Relaxed structures from a DFT study of the reaction N-H* + MgCp2 → N-Mg(C5H5)* + CpH (first ligand exchange) on Si(100)-(2×1), with one NH2 and one H on each dimer, and every NH2 on the same side of the row

They can include metastable forms, forms that only their symmetry keeps from distorting, and reference structures, such as a clean host or a free molecule. Many lattices were held, and may come from another functional. Learned potentials proposed many of the starting structures, and made any amorphous part.

A slab (10 C, 38 H, 1 Mg, 4 N and 56 Si atoms), relaxed in r2SCAN+rVV10 with the first 32 atoms held:
109
Lattice="10.8715 0 0 0 10.8715 0 0 0 27.5" pbc="T T F"
H 0.806 0.806 6.006
H 6.239 0.804 6
H 1.912 1.912 6.006
H 7.35 1.914 6
H 3.524 3.524 6.006
H 8.957 3.522 6
H 4.63 4.63 6.006
H 10.068 4.632 6
H 0.804 6.239 6
H 6.242 6.242 6.006
H 7.348 7.348 6.006
H 1.914 7.35 6
H 3.522 8.957 6
H 8.959 8.959 6.006
H 4.632 10.068 6
H 10.066 10.066 6.006
Si 0 0 6.928
Si 5.436 0 6.928
Si 2.718 2.718 6.928
Si 8.154 2.718 6.928
Si 0 5.436 6.928
Si 5.436 5.436 6.928
Si 2.718 8.154 6.928
Si 8.154 8.154 6.928
Si 4.077 1.359 8.287
Si 9.513 1.359 8.287
Si 1.359 4.077 8.287
Si 6.795 4.077 8.287
Si 4.077 6.795 8.287
Si 9.513 6.795 8.287
Si 1.359 9.513 8.287
Si 6.795 9.513 8.287
Si 8.131 0.029 9.636
Si 5.447 2.705 9.649
Si 10.848 2.739 9.642
Si 8.176 5.413 9.644
Si 2.699 5.457 9.644
Si 0.029 8.123 9.64
Si 5.409 8.177 9.64
Si 2.743 10.849 9.642
Si 1.364 1.362 10.915
Si 4.063 4.08 10.943
Si 6.781 6.788 10.913
Si 9.52 9.517 10.896
Si 6.797 1.369 11.071
Si 9.515 4.077 11.081
Si 1.367 6.788 11.083
Si 4.075 9.508 11.079
Si 8.151 8.163 12.194
Si 0.024 10.85 12.217
Si 2.691 2.723 12.262
Si 5.436 5.436 12.26
Si 5.438 0.01 12.459
Si 8.16 2.714 12.479
Si 0.019 5.415 12.482
Si 2.734 8.135 12.486
Si 9.626 1.283 13.684
Si 4 1.425 13.708
Si 6.735 4.145 13.745
Si 9.443 6.878 13.657
Si 6.868 9.444 13.69
Si 1.316 9.585 13.721
Si 1.387 3.963 13.795
Si 4.15 6.713 13.763
Si 2.215 0.521 14.934
Si 4.921 3.215 14.931
Si 7.67 5.977 14.899
Si 10.375 8.64 14.895
Si 8.685 10.369 14.879
Si 3.193 4.909 14.985
Si 5.969 7.675 14.954
Si 0.42 2.188 15.092
H 2.674 0.108 16.299
H 5.278 2.804 16.328
H 8.095 5.703 16.301
H 10.712 8.18 16.273
H 7.641 0.844 16.497
N 8.31 0.074 16.559
N 10.641 2.39 16.646
N 2.703 5.179 16.633
N 5.77 8.203 16.615
H 1.847 5.698 16.789
H 5.024 8.867 16.792
H 8.085 3.388 16.981
H 7.835 10.209 17.085
H 0.323 3.028 17.218
H 3.396 5.453 17.316
H 5.742 7.484 17.327
H 1.269 9.508 17.619
Mg 9.974 0.831 17.735
H 6.761 4.258 17.726
C 7.648 3.651 17.957
H 9.702 8.678 18.402
C 0.641 9.985 18.359
H 6.55 1.723 18.524
H 9.138 5.295 18.483
C 7.303 2.456 18.787
C 8.647 4.381 18.791
C 10.229 9.548 18.773
H 1.875 0.856 19.001
C 0.966 0.277 19.097
C 9.754 10.45 19.751
C 8.01 2.507 19.937
C 8.851 3.699 19.936
C 10.75 0.572 19.952
H 8.808 10.377 20.272
H 10.698 1.397 20.65
H 9.528 3.976 20.736
H 7.959 1.794 20.751

A slab (10 C, 38 H, 1 Mg, 4 N and 56 Si atoms), relaxed in r2SCAN+rVV10 with the first 32 atoms held:
109
Lattice="10.8715 0 0 0 10.8715 0 0 0 27.5" pbc="T T F"
H 0.806 0.806 6.006
H 6.239 0.804 6
H 1.912 1.912 6.006
H 7.35 1.914 6
H 3.524 3.524 6.006
H 8.957 3.522 6
H 4.63 4.63 6.006
H 10.068 4.632 6
H 0.804 6.239 6
H 6.242 6.242 6.006
H 7.348 7.348 6.006
H 1.914 7.35 6
H 3.522 8.957 6
H 8.959 8.959 6.006
H 4.632 10.068 6
H 10.066 10.066 6.006
Si 0 0 6.928
Si 5.436 0 6.928
Si 2.718 2.718 6.928
Si 8.154 2.718 6.928
Si 0 5.436 6.928
Si 5.436 5.436 6.928
Si 2.718 8.154 6.928
Si 8.154 8.154 6.928
Si 4.077 1.359 8.287
Si 9.513 1.359 8.287
Si 1.359 4.077 8.287
Si 6.795 4.077 8.287
Si 4.077 6.795 8.287
Si 9.513 6.795 8.287
Si 1.359 9.513 8.287
Si 6.795 9.513 8.287
Si 8.133 0.028 9.638
Si 5.455 2.701 9.647
Si 10.844 2.738 9.638
Si 8.171 5.417 9.647
Si 2.699 5.461 9.64
Si 0.028 8.126 9.642
Si 5.411 8.173 9.64
Si 2.746 10.845 9.642
Si 1.357 1.357 10.904
Si 4.079 4.091 10.926
Si 6.78 6.793 10.926
Si 9.515 9.514 10.904
Si 6.8 1.362 11.076
Si 9.51 4.072 11.076
Si 1.369 6.79 11.081
Si 4.082 9.503 11.081
Si 2.699 2.73 12.214
Si 8.142 8.173 12.214
Si 0.022 10.849 12.223
Si 5.438 5.434 12.27
Si 8.156 2.716 12.487
Si 0.007 5.419 12.466
Si 2.742 8.13 12.487
Si 5.453 10.865 12.466
Si 9.606 1.266 13.698
Si 4.003 1.437 13.657
Si 1.417 3.987 13.742
Si 9.435 6.868 13.657
Si 6.885 9.455 13.742
Si 1.308 9.564 13.719
Si 6.731 4.14 13.761
Si 4.157 6.715 13.778
Si 2.258 0.495 14.902
Si 4.907 3.197 14.92
Si 7.675 5.964 14.92
Si 10.377 8.614 14.903
Si 0.507 2.155 14.958
Si 3.203 4.896 14.985
Si 5.977 7.668 14.985
Si 8.716 10.365 14.958
H 2.748 0.15 16.267
H 5.194 2.757 16.315
H 8.115 5.678 16.315
H 10.721 8.123 16.267
N 8.46 0.043 16.637
N 10.83 2.411 16.637
N 2.718 5.094 16.644
N 5.78 8.15 16.645
H 7.799 0.827 16.712
H 10.046 3.073 16.712
H 2.016 5.791 16.863
H 5.081 8.848 16.868
H 6.952 3.918 17.057
H 1.161 9.71 17.095
H 0.702 2.822 17.204
H 8.049 10.171 17.204
H 3.439 5.108 17.354
H 5.774 7.428 17.354
C 7.497 3.373 17.814
C 0.781 10.09 18.032
Mg 9.971 0.9 18.061
H 6.176 1.619 18.198
H 9.253 4.689 18.199
C 7.097 2.156 18.399
C 8.714 3.769 18.399
H 2.177 0.901 18.492
H 9.969 8.694 18.493
C 1.326 0.295 18.778
C 10.576 9.545 18.778
C 8.081 1.777 19.339
C 9.091 2.784 19.339
C 0.586 0.414 19.974
H 8.009 0.954 20.04
H 9.913 2.855 20.041
C 10.458 10.286 19.975
H 0.759 1.138 20.759
H 9.734 10.113 20.76

A slab (10 C, 38 H, 1 Mg, 4 N and 56 Si atoms), relaxed in r2SCAN+rVV10 with the first 32 atoms held:
109
Lattice="10.8715 0 0 0 10.8715 0 0 0 27.5" pbc="T T F"
H 0.806 0.806 6.005
H 6.239 0.804 6
H 1.912 1.912 6.005
H 7.35 1.914 6
H 3.524 3.524 6.005
H 8.957 3.522 6
H 4.63 4.63 6.005
H 10.068 4.632 6
H 0.804 6.239 6
H 6.242 6.242 6.005
H 7.348 7.348 6.005
H 1.914 7.35 6
H 3.522 8.957 6
H 8.959 8.959 6.005
H 4.632 10.068 6
H 10.066 10.066 6.005
Si 0 0 6.928
Si 5.436 0 6.928
Si 2.718 2.718 6.928
Si 8.154 2.718 6.928
Si 0 5.436 6.928
Si 5.436 5.436 6.928
Si 2.718 8.154 6.928
Si 8.154 8.154 6.928
Si 4.077 1.359 8.287
Si 9.513 1.359 8.287
Si 1.359 4.077 8.287
Si 6.795 4.077 8.287
Si 4.077 6.795 8.287
Si 9.513 6.795 8.287
Si 1.359 9.513 8.287
Si 6.795 9.513 8.287
Si 8.133 0.028 9.637
Si 5.454 2.701 9.648
Si 10.844 2.739 9.637
Si 8.171 5.417 9.647
Si 2.699 5.46 9.64
Si 0.027 8.126 9.642
Si 5.411 8.173 9.64
Si 2.746 10.844 9.641
Si 1.357 1.357 10.904
Si 4.078 4.091 10.927
Si 6.78 6.793 10.926
Si 9.515 9.515 10.903
Si 6.8 1.363 11.076
Si 9.509 4.072 11.076
Si 1.368 6.79 11.081
Si 4.081 9.504 11.081
Si 2.698 2.729 12.216
Si 8.142 8.173 12.213
Si 0.022 10.85 12.222
Si 5.437 5.435 12.271
Si 8.156 2.716 12.487
Si 0.007 5.419 12.466
Si 2.742 8.13 12.488
Si 5.452 10.865 12.466
Si 9.605 1.266 13.699
Si 4.004 1.437 13.66
Si 1.416 3.987 13.744
Si 9.435 6.869 13.657
Si 6.884 9.455 13.741
Si 1.308 9.565 13.718
Si 6.732 4.142 13.761
Si 4.156 6.715 13.78
Si 2.258 0.494 14.904
Si 4.909 3.198 14.922
Si 7.675 5.966 14.919
Si 10.378 8.615 14.903
Si 0.507 2.153 14.959
Si 3.203 4.895 14.986
Si 5.977 7.669 14.984
Si 8.715 10.364 14.957
H 2.742 0.152 16.272
H 5.197 2.76 16.317
H 8.114 5.683 16.315
H 10.726 8.125 16.267
N 8.456 0.041 16.636
N 10.834 2.401 16.641
N 2.718 5.088 16.646
N 5.784 8.155 16.644
H 7.797 0.828 16.706
H 10.054 3.067 16.72
H 2.006 5.774 16.868
H 5.091 8.858 16.867
H 6.971 3.915 17.038
H 1.177 9.708 17.129
H 0.709 2.805 17.209
H 8.039 10.17 17.2
H 3.439 5.108 17.356
H 5.774 7.434 17.355
C 7.516 3.379 17.802
Mg 9.965 0.891 18.064
C 0.775 10.079 18.06
H 6.196 1.629 18.202
H 9.265 4.706 18.182
C 7.118 2.167 18.397
C 8.73 3.785 18.387
H 9.956 8.676 18.47
H 2.156 0.89 18.568
C 1.299 0.28 18.828
C 10.555 9.525 18.776
C 8.102 1.799 19.342
C 9.108 2.809 19.335
C 0.529 0.387 20.007
H 9.93 2.887 20.036
C 10.404 10.257 19.974
H 8.026 0.986 20.054
H 9.661 10.076 20.74
H 0.681 1.106 20.8

A slab (10 C, 38 H, 1 Mg, 4 N and 56 Si atoms), relaxed in r2SCAN+rVV10 with the first 32 atoms held:
109
Lattice="10.8715 0 0 0 10.8715 0 0 0 27.5" pbc="T T F"
H 0.806 0.806 6.005
H 6.239 0.804 6
H 1.912 1.912 6.005
H 7.35 1.914 6
H 3.524 3.524 6.005
H 8.957 3.522 6
H 4.63 4.63 6.005
H 10.068 4.632 6
H 0.804 6.239 6
H 6.242 6.242 6.005
H 7.348 7.348 6.005
H 1.914 7.35 6
H 3.522 8.957 6
H 8.959 8.959 6.005
H 4.632 10.068 6
H 10.066 10.066 6.005
Si 0 0 6.928
Si 5.436 0 6.928
Si 2.718 2.718 6.928
Si 8.154 2.718 6.928
Si 0 5.436 6.928
Si 5.436 5.436 6.928
Si 2.718 8.154 6.928
Si 8.154 8.154 6.928
Si 4.077 1.359 8.287
Si 9.513 1.359 8.287
Si 1.359 4.077 8.287
Si 6.795 4.077 8.287
Si 4.077 6.795 8.287
Si 9.513 6.795 8.287
Si 1.359 9.513 8.287
Si 6.795 9.513 8.287
Si 8.133 0.028 9.637
Si 5.454 2.7 9.646
Si 10.848 2.737 9.642
Si 8.177 5.412 9.646
Si 2.695 5.459 9.638
Si 0.024 8.126 9.642
Si 5.41 8.176 9.637
Si 2.742 10.851 9.644
Si 1.362 1.364 10.921
Si 4.069 4.084 10.922
Si 6.784 6.794 10.912
Si 9.515 9.517 10.906
Si 6.806 1.369 11.075
Si 9.516 4.07 11.083
Si 1.354 6.779 11.078
Si 4.08 9.51 11.077
Si 2.7 2.739 12.245
Si 5.438 5.431 12.24
Si 8.142 8.167 12.208
Si 0.016 10.856 12.231
Si 5.455 0.005 12.458
Si 8.162 2.718 12.495
Si 0.007 5.409 12.489
Si 2.726 8.13 12.461
Si 9.61 1.272 13.725
Si 4.021 1.44 13.677
Si 6.727 4.155 13.743
Si 4.156 6.724 13.724
Si 9.417 6.86 13.664
Si 1.301 9.55 13.71
Si 6.883 9.461 13.721
Si 1.43 3.994 13.795
Si 2.273 0.464 14.892
Si 4.926 3.212 14.934
Si 7.626 5.99 14.915
Si 10.371 8.601 14.901
Si 0.537 2.127 14.984
Si 3.251 4.948 14.995
Si 5.937 7.698 14.953
Si 8.711 10.352 14.952
H 2.733 0.119 16.27
H 5.272 2.799 16.331
H 7.987 5.711 16.326
H 10.721 8.086 16.253
N 8.411 0.041 16.626
H 7.777 0.841 16.633
N 3.034 5.437 16.644
N 5.68 8.214 16.597
N 0.12 2.306 16.705
H 5.066 9.009 16.733
H 10.366 3.106 16.91
H 7.486 3.568 16.909
H 2.393 6.189 16.864
H 1.137 9.585 17.105
H 7.957 10.184 17.18
H 0.959 2.47 17.261
H 5.418 7.49 17.257
H 3.021 4.743 17.378
H 9.513 5.191 17.631
C 8.157 3.423 17.747
C 0.715 9.959 18.025
Mg 9.972 0.897 18.054
C 9.21 4.278 18.132
H 9.778 8.679 18.321
H 2.197 0.639 18.645
C 8.093 2.363 18.683
C 10.421 9.476 18.673
C 1.283 0.094 18.847
H 7.288 1.64 18.778
C 9.81 3.751 19.292
C 9.121 2.575 19.646
H 10.638 4.186 19.838
C 10.263 10.195 19.88
C 0.469 0.237 19.988
H 9.256 2.008 20.556
H 9.473 10.054 20.606
H 0.633 0.933 20.799

A slab (10 C, 38 H, 1 Mg, 4 N and 56 Si atoms), relaxed in r2SCAN+rVV10 with the first 32 atoms held:
109
Lattice="10.8715 0 0 0 10.8715 0 0 0 27.5" pbc="T T F"
H 0.806 0.806 6.005
H 6.239 0.804 6
H 1.912 1.912 6.005
H 7.35 1.914 6
H 3.524 3.524 6.005
H 8.957 3.522 6
H 4.63 4.63 6.005
H 10.068 4.632 6
H 0.804 6.239 6
H 6.242 6.242 6.005
H 7.348 7.348 6.005
H 1.914 7.35 6
H 3.522 8.957 6
H 8.959 8.959 6.005
H 4.632 10.068 6
H 10.066 10.066 6.005
Si 0 0 6.928
Si 5.436 0 6.928
Si 2.718 2.718 6.928
Si 8.154 2.718 6.928
Si 0 5.436 6.928
Si 5.436 5.436 6.928
Si 2.718 8.154 6.928
Si 8.154 8.154 6.928
Si 4.077 1.359 8.287
Si 9.513 1.359 8.287
Si 1.359 4.077 8.287
Si 6.795 4.077 8.287
Si 4.077 6.795 8.287
Si 9.513 6.795 8.287
Si 1.359 9.513 8.287
Si 6.795 9.513 8.287
Si 8.133 0.024 9.64
Si 5.453 2.699 9.648
Si 10.845 2.738 9.637
Si 8.175 5.414 9.644
Si 2.695 5.462 9.639
Si 0.025 8.126 9.642
Si 5.411 8.178 9.636
Si 2.742 10.851 9.644
Si 1.354 1.362 10.914
Si 4.071 4.088 10.924
Si 6.787 6.799 10.912
Si 9.513 9.511 10.912
Si 6.798 1.358 11.078
Si 9.511 4.068 11.076
Si 1.361 6.789 11.082
Si 4.083 9.513 11.076
Si 2.693 2.738 12.23
Si 5.441 5.441 12.241
Si 8.144 8.162 12.222
Si 0.014 10.853 12.232
Si 8.157 2.709 12.485
Si 0.005 5.412 12.472
Si 2.737 8.143 12.471
Si 5.45 10.866 12.476
Si 9.595 1.26 13.719
Si 4.001 1.443 13.671
Si 6.728 4.148 13.729
Si 4.167 6.737 13.735
Si 9.429 6.849 13.671
Si 6.89 9.448 13.747
Si 1.31 9.568 13.719
Si 1.421 4.003 13.768
Si 2.256 0.497 14.917
Si 4.901 3.233 14.893
Si 7.657 5.946 14.929
Si 10.389 8.598 14.897
Si 0.5 2.161 14.962
Si 3.238 4.954 14.967
Si 5.966 7.669 14.986
Si 8.723 10.336 14.976
H 2.764 0.14 16.27
H 5.175 2.89 16.311
H 8.073 5.592 16.321
H 10.735 8.125 16.268
N 10.747 2.43 16.623
H 9.958 3.078 16.612
N 3.032 5.365 16.635
N 5.733 8.172 16.629
N 8.46 10.753 16.685
H 7.688 0.555 16.837
H 5.297 9.07 16.798
H 2.401 6.092 16.941
H 7.284 3.385 16.967
H 1.181 9.744 17.088
H 0.575 2.844 17.237
H 8.183 9.919 17.207
H 5.368 7.491 17.285
H 3.217 4.695 17.366
H 5.591 1.392 17.632
C 7.393 2.697 17.797
C 0.809 10.154 18.014
Mg 9.853 0.863 18.057
C 6.5 1.666 18.156
H 2.096 1.081 18.321
H 10.121 8.673 18.623
C 1.292 0.442 18.668
C 8.442 2.714 18.751
C 10.675 9.58 18.834
H 9.18 3.502 18.875
C 6.988 1.038 19.319
C 8.173 1.688 19.702
H 6.519 0.214 19.843
C 0.575 0.595 19.877
C 10.535 10.388 19.98
H 0.718 1.381 20.607
H 8.724 1.518 20.617
H 9.84 10.217 20.791

A slab (10 C, 38 H, 1 Mg, 4 N and 56 Si atoms), relaxed in r2SCAN+rVV10 with the first 32 atoms held:
109
Lattice="10.8715 0 0 0 10.8715 0 0 0 27.5" pbc="T T F"
H 0.806 0.806 6.006
H 6.239 0.804 6
H 1.912 1.912 6.006
H 7.35 1.914 6
H 3.524 3.524 6.006
H 8.957 3.522 6
H 4.63 4.63 6.006
H 10.068 4.632 6
H 0.804 6.239 6
H 6.242 6.242 6.006
H 7.348 7.348 6.006
H 1.914 7.35 6
H 3.522 8.957 6
H 8.959 8.959 6.006
H 4.632 10.068 6
H 10.066 10.066 6.006
Si 0 0 6.928
Si 5.436 0 6.928
Si 2.718 2.718 6.928
Si 8.154 2.718 6.928
Si 0 5.436 6.928
Si 5.436 5.436 6.928
Si 2.718 8.154 6.928
Si 8.154 8.154 6.928
Si 4.077 1.359 8.287
Si 9.513 1.359 8.287
Si 1.359 4.077 8.287
Si 6.795 4.077 8.287
Si 4.077 6.795 8.287
Si 9.513 6.795 8.287
Si 1.359 9.513 8.287
Si 6.795 9.513 8.287
Si 8.133 0.026 9.641
Si 5.463 2.697 9.643
Si 10.846 2.739 9.642
Si 8.177 5.405 9.641
Si 2.697 5.459 9.64
Si 0.027 8.134 9.642
Si 5.41 8.178 9.638
Si 2.734 10.851 9.645
Si 1.349 1.358 10.923
Si 4.082 4.082 10.914
Si 6.786 6.785 10.902
Si 9.521 9.522 10.913
Si 6.806 1.365 11.081
Si 9.508 4.065 11.083
Si 1.362 6.794 11.076
Si 4.076 9.514 11.077
Si 2.724 2.717 12.217
Si 5.438 5.439 12.242
Si 8.161 8.138 12.192
Si 10.86 0.009 12.259
Si 5.449 -0.001 12.463
Si 8.163 2.706 12.508
Si 0.007 5.42 12.461
Si 2.726 8.148 12.477
Si 4.019 1.437 13.699
Si 1.453 4.01 13.704
Si 6.719 4.15 13.734
Si 4.167 6.737 13.739
Si 9.438 6.856 13.68
Si 6.898 9.43 13.674
Si 1.292 9.581 13.717
Si 9.605 1.294 13.795
Si 2.244 0.499 14.918
Si 4.905 3.238 14.93
Si 7.66 5.948 14.928
Si 10.377 8.618 14.913
Si 0.573 2.233 14.982
Si 3.216 4.965 14.967
Si 5.981 7.678 14.955
Si 8.665 10.333 14.96
H 2.653 0.132 16.312
H 5.255 2.853 16.327
H 8.057 5.6 16.329
H 10.795 8.133 16.258
H 7.312 0.57 16.487
N 0.39 2.743 16.631
N 2.88 5.447 16.597
N 5.753 8.22 16.606
N 8.023 10.716 16.599
H 2.464 6.358 16.75
H 5.046 8.935 16.742
H 10.599 3.484 16.821
H 7.669 3.065 16.917
H 7.498 9.887 16.907
H 2.428 4.762 17.191
H 0.53 10.193 17.188
H 0.301 2.028 17.346
H 5.592 7.486 17.29
C 7.688 2.682 17.931
H 5.833 1.438 18.045
H 9.503 8.473 18.047
C 0.041 10.205 18.154
Mg 8.877 0.592 18.535
C 6.725 1.829 18.521
C 9.93 9.293 18.61
H 9.512 3.642 18.805
C 8.666 2.976 18.915
C 0.32 0.239 19.212
H 1.063 1.028 19.202
C 7.112 1.586 19.861
C 9.599 9.639 19.941
C 8.299 2.313 20.109
C 10.387 10.751 20.315
H 6.572 0.985 20.58
H 8.886 9.124 20.572
H 8.836 2.354 21.045
H 10.369 0.375 21.276

A slab (28 H, 4 N and 56 Si atoms), relaxed in r2SCAN+rVV10 with the first 32 atoms held:
88
Lattice="10.8715 0 0 0 10.8715 0 0 0 27.5" pbc="T T F"
H 0.806 0.806 6.006
H 6.239 0.804 6
H 1.912 1.912 6.006
H 7.35 1.914 6
H 3.524 3.524 6.006
H 8.957 3.522 6
H 4.63 4.63 6.006
H 10.068 4.632 6
H 0.804 6.239 6
H 6.242 6.242 6.006
H 7.348 7.348 6.006
H 1.914 7.35 6
H 3.522 8.957 6
H 8.959 8.959 6.006
H 4.632 10.068 6
H 10.066 10.066 6.006
Si 0 0 6.928
Si 5.436 0 6.928
Si 2.718 2.718 6.928
Si 8.154 2.718 6.928
Si 0 5.436 6.928
Si 5.436 5.436 6.928
Si 2.718 8.154 6.928
Si 8.154 8.154 6.928
Si 4.077 1.359 8.287
Si 9.513 1.359 8.287
Si 1.359 4.077 8.287
Si 6.795 4.077 8.287
Si 4.077 6.795 8.287
Si 9.513 6.795 8.287
Si 1.359 9.513 8.287
Si 6.795 9.513 8.287
Si 8.13 0.024 9.643
Si 5.458 2.698 9.643
Si 10.848 2.741 9.641
Si 8.174 5.414 9.642
Si 2.695 5.459 9.643
Si 0.026 8.13 9.641
Si 5.413 8.177 9.643
Si 2.742 10.847 9.641
Si 1.361 1.358 10.912
Si 4.078 4.08 10.92
Si 6.791 6.794 10.919
Si 9.515 9.511 10.912
Si 6.793 1.36 11.079
Si 9.511 4.078 11.076
Si 1.363 6.798 11.082
Si 4.075 9.51 11.081
Si 2.723 2.712 12.229
Si 5.431 5.442 12.245
Si 8.162 8.147 12.227
Si 0.009 10.863 12.227
Si 8.156 2.716 12.476
Si 0.006 5.43 12.471
Si 2.731 8.145 12.488
Si 5.437 10.868 12.476
Si 9.587 1.275 13.708
Si 4.005 1.428 13.723
Si 1.426 3.987 13.711
Si 6.722 4.147 13.722
Si 9.453 6.867 13.716
Si 6.877 9.438 13.708
Si 1.291 9.58 13.72
Si 4.152 6.716 13.758
Si 2.205 0.51 14.934
Si 4.931 3.221 14.936
Si 7.656 5.941 14.927
Si 10.357 8.672 14.925
Si 0.481 2.205 14.958
Si 3.201 4.9 14.962
Si 5.968 7.664 14.964
Si 8.634 10.389 14.952
H 2.583 0.138 16.334
H 5.3 2.853 16.339
H 8.028 5.569 16.331
H 10.733 8.286 16.324
N 8.099 0.056 16.508
N 10.829 2.525 16.592
N 2.679 5.137 16.613
N 5.735 8.183 16.618
H 9.975 3.067 16.674
H 1.898 5.765 16.758
H 5.037 8.901 16.779
H 8.774 0.547 17.082
H 7.563 10.268 17.06
H 0.659 2.936 17.198
H 3.392 5.33 17.306
H 5.641 7.464 17.324

A slab (5 C, 32 H, 1 Mg, 4 N and 56 Si atoms), relaxed in r2SCAN+rVV10 with the first 32 atoms held:
98
Lattice="10.8715 0 0 0 10.8715 0 0 0 27.5" pbc="T T F"
H 0.806 0.806 6.005
H 6.239 0.804 6
H 1.912 1.912 6.005
H 7.35 1.914 6
H 3.524 3.524 6.005
H 8.957 3.522 6
H 4.63 4.63 6.005
H 10.068 4.632 6
H 0.804 6.239 6
H 6.242 6.242 6.005
H 7.348 7.348 6.005
H 1.914 7.35 6
H 3.522 8.957 6
H 8.959 8.959 6.005
H 4.632 10.068 6
H 10.066 10.066 6.005
Si 0 0 6.928
Si 5.436 0 6.928
Si 2.718 2.718 6.928
Si 8.154 2.718 6.928
Si 0 5.436 6.928
Si 5.436 5.436 6.928
Si 2.718 8.154 6.928
Si 8.154 8.154 6.928
Si 4.077 1.359 8.287
Si 9.513 1.359 8.287
Si 1.359 4.077 8.287
Si 6.795 4.077 8.287
Si 4.077 6.795 8.287
Si 9.513 6.795 8.287
Si 1.359 9.513 8.287
Si 6.795 9.513 8.287
Si 8.131 0.023 9.639
Si 5.45 2.7 9.643
Si 10.848 2.743 9.643
Si 8.18 5.413 9.64
Si 2.696 5.457 9.645
Si 0.026 8.123 9.639
Si 5.412 8.176 9.641
Si 2.742 10.851 9.64
Si 1.367 1.367 10.914
Si 4.067 4.073 10.931
Si 6.793 6.789 10.912
Si 9.515 9.507 10.904
Si 6.794 1.364 11.07
Si 9.52 4.088 11.082
Si 1.357 6.788 11.084
Si 4.072 9.509 11.077
Si 5.442 5.429 12.235
Si 8.162 8.144 12.222
Si 0.022 10.852 12.207
Si 2.702 2.724 12.26
Si 5.436 0.002 12.463
Si 8.158 2.722 12.462
Si 0.017 5.424 12.502
Si 2.723 8.139 12.478
Si 9.621 1.295 13.661
Si 4 1.417 13.717
Si 6.735 4.148 13.726
Si 4.164 6.72 13.724
Si 9.441 6.868 13.724
Si 6.865 9.433 13.696
Si 1.306 9.59 13.718
Si 1.419 3.984 13.787
Si 2.198 0.523 14.935
Si 4.936 3.209 14.92
Si 7.649 5.947 14.946
Si 10.367 8.678 14.922
Si 8.672 10.395 14.863
Si 0.429 2.209 15.039
Si 3.25 4.935 14.972
Si 5.954 7.665 14.963
H 2.604 0.103 16.317
H 5.305 2.823 16.322
H 8.029 5.583 16.346
H 10.701 8.338 16.343
N 8.217 0.091 16.532
H 7.242 0.396 16.514
N 10.654 2.496 16.577
N 3.052 5.424 16.635
N 5.656 8.191 16.603
H 5.034 8.988 16.694
H 2.411 6.184 16.827
H 0.33 3.14 17.142
H 5.327 7.464 17.231
H 8.202 10.178 17.185
H 2.927 4.696 17.327
Mg 9.079 1.807 17.547
H 6.87 3.886 18.029
C 7.477 3.193 18.597
H 6.206 1.36 18.667
C 7.13 1.86 18.932
H 9.279 4.408 19.094
C 8.743 3.472 19.171
C 8.189 1.307 19.693
C 9.186 2.307 19.842
H 8.214 0.314 20.123
H 10.112 2.203 20.392

A slab (5 C, 32 H, 1 Mg, 4 N and 56 Si atoms), relaxed in r2SCAN+rVV10 with the first 32 atoms held:
98
Lattice="10.8715 0 0 0 10.8715 0 0 0 27.5" pbc="T T F"
H 0.806 0.806 6.005
H 6.239 0.804 6
H 1.912 1.912 6.005
H 7.35 1.914 6
H 3.524 3.524 6.005
H 8.957 3.522 6
H 4.63 4.63 6.005
H 10.068 4.632 6
H 0.804 6.239 6
H 6.242 6.242 6.005
H 7.348 7.348 6.005
H 1.914 7.35 6
H 3.522 8.957 6
H 8.959 8.959 6.005
H 4.632 10.068 6
H 10.066 10.066 6.005
Si 0 0 6.928
Si 5.436 0 6.928
Si 2.718 2.718 6.928
Si 8.154 2.718 6.928
Si 0 5.436 6.928
Si 5.436 5.436 6.928
Si 2.718 8.154 6.928
Si 8.154 8.154 6.928
Si 4.077 1.359 8.287
Si 9.513 1.359 8.287
Si 1.359 4.077 8.287
Si 6.795 4.077 8.287
Si 4.077 6.795 8.287
Si 9.513 6.795 8.287
Si 1.359 9.513 8.287
Si 6.795 9.513 8.287
Si 8.131 0.024 9.639
Si 5.451 2.701 9.644
Si 10.848 2.743 9.642
Si 8.175 5.415 9.641
Si 2.697 5.457 9.645
Si 0.028 8.123 9.639
Si 5.412 8.176 9.643
Si 2.744 10.847 9.638
Si 1.366 1.361 10.908
Si 4.069 4.076 10.933
Si 6.787 6.788 10.919
Si 9.516 9.507 10.903
Si 6.793 1.363 11.07
Si 9.515 4.087 11.078
Si 1.363 6.791 11.084
Si 4.072 9.506 11.08
Si 2.705 2.714 12.247
Si 8.161 8.146 12.22
Si 0.02 10.852 12.207
Si 5.432 5.436 12.252
Si 5.435 0.002 12.463
Si 8.155 2.722 12.463
Si 0.015 5.428 12.489
Si 2.729 8.136 12.489
Si 9.618 1.295 13.661
Si 4.001 1.418 13.716
Si 6.73 4.145 13.73
Si 9.446 6.872 13.719
Si 6.863 9.432 13.694
Si 1.307 9.592 13.717
Si 1.403 3.966 13.756
Si 4.149 6.709 13.761
Si 2.2 0.523 14.934
Si 4.928 3.213 14.927
Si 7.659 5.944 14.938
Si 10.368 8.682 14.92
Si 8.67 10.394 14.861
Si 0.43 2.202 15.04
Si 3.195 4.896 14.975
Si 5.964 7.659 14.966
H 2.606 0.103 16.314
H 5.299 2.82 16.325
H 8.036 5.591 16.343
H 10.696 8.342 16.344
N 8.225 0.09 16.533
H 7.238 0.354 16.533
N 10.668 2.492 16.58
N 2.693 5.137 16.623
N 5.73 8.176 16.622
H 1.85 5.672 16.788
H 4.979 8.836 16.794
H 0.408 3.064 17.159
H 8.255 10.182 17.191
H 3.385 5.361 17.324
H 5.702 7.454 17.331
Mg 9.069 1.83 17.527
H 6.869 3.923 17.97
H 6.165 1.406 18.592
C 7.456 3.225 18.552
C 7.089 1.895 18.876
H 9.264 4.419 19.085
C 8.713 3.491 19.153
C 8.126 1.331 19.656
C 9.131 2.32 19.827
H 8.136 0.336 20.083
H 10.047 2.205 20.392
